Relaxed point defects in ZrO2 (P42/nmc)

Each is one defect in a periodic cell, named by the atoms that it adds and removes. Nearby atoms may have rearranged, and its site needn't be the most stable one. Unless it was free, the lattice is the bulk crystal's, which may come from another functional.

One interstitial Mg atom (MgO40Zr20, charge +2), loosely relaxed in r2SCAN:
61
Lattice="3.6015 7.2029 -5.2281 3.6015 7.2029 5.2281 7.2029 -3.6015 -5.2281" pbc="T T T"
O 9.832 2.659 -8.027
O 8.074 4.508 -7.602
Zr 9.873 4.47 -6.546
Zr 6.298 4.574 -6.518
O 6.264 6.459 -5.651
O 6.298 2.692 -5.466
O 9.886 2.687 -5.455
O 9.907 6.255 -5.417
O 13.51 9.848 -5.438
O 8.139 0.884 -4.979
O 4.54 4.488 -5.018
O 8.036 4.502 -4.984
O 11.639 8.119 -4.991
O 8.186 8.084 -4.878
Mg 6.277 8.078 -4.292
Zr 4.596 2.674 -3.98
Zr 8.095 2.698 -3.958
Zr 11.709 6.316 -3.989
Zr 7.903 -0.83 -3.859
Zr 4.327 6.175 -3.887
Zr 8.285 6.21 -3.851
Zr 11.691 9.89 -3.899
Zr 8.248 9.991 -3.898
O 6.283 6.488 -3.088
O 6.296 9.666 -3.089
O 2.722 2.682 -3.009
O 6.204 -0.91 -2.791
O 6.347 2.714 -2.844
O 9.84 2.66 -2.835
O 9.985 6.264 -2.792
O 9.943 9.898 -2.811
O 4.57 0.933 -2.45
O 8.081 0.784 -2.356
O 4.503 4.524 -2.393
O 8.109 4.578 -2.361
O 11.709 8.051 -2.371
O 8.078 11.65 -2.398
O 4.439 8.095 -2.299
O 8.145 8.051 -2.322
Zr 2.705 0.886 -1.731
Zr 2.678 4.414 -1.287
Zr 6.301 4.451 -1.34
Zr 6.291 8.084 -1.287
Zr 9.907 8.109 -1.321
Zr 6.289 11.727 -1.331
Zr 6.283 0.866 -1.244
Zr 9.918 4.501 -1.241
O 2.673 2.516 -0.418
O 6.331 6.237 -0.369
O 6.257 9.934 -0.371
O 6.268 2.722 -0.221
O 9.88 6.323 -0.193
O 4.428 4.479 0.213
O 8.144 4.451 0.231
O 8.038 8.099 0.238
O 4.555 8.076 0.26
O 0.757 0.886 0.387
Zr 8.083 6.258 1.23
Zr 4.389 6.295 1.26
O 6.27 6.282 2.219
O 4.431 8.031 2.804
